Relaxed surfaces of Mo3S4 (R-3)

Miller indices refer to the conventional cell with roughly a = 9.2 Å, c = 10.9 Å. A slab's termination, or an adsorbate's site, needn't be the most stable one. Unless it was free, the lattice is the bulk crystal's, which may come from another functional.

A (10-11) slab with OH added as an adsorbate (HMo12OS16), relaxed in RPBE with the first 18 atoms held:
30
Lattice="6.5551 0 0 -0.1443 6.5536 0 0 0 25.9588" pbc="T T F"
S 4.671 2.333 6.042
S 1.381 1.251 6.644
Mo 2.58 3.345 6.777
S 3.796 5.448 6.986
S 0.62 4.52 7.669
Mo 3.492 1.157 7.826
Mo 4.913 3.594 8.143
Mo 1.189 2.405 8.796
Mo 2.618 4.872 9.087
S 5.494 1.472 9.197
S 2.342 0.58 9.942
S 4.75 4.832 10.226
Mo 3.593 2.664 10.292
S 1.401 3.708 10.856
S 4.433 2.256 12.603
S 1.084 1.131 13.232
Mo 2.241 3.299 13.166
S 3.492 5.384 13.517
S 0.403 4.464 14.305
Mo 3.214 1.088 14.405
Mo 4.684 3.575 14.664
Mo 0.995 2.318 15.34
S 5.273 1.413 15.7
Mo 2.458 4.806 15.658
S 2.213 0.521 16.59
S 4.625 4.808 16.769
Mo 3.571 2.674 16.984
S 1.362 3.509 17.42
O 4.323 2.476 18.744
H 4.917 3.147 19.118
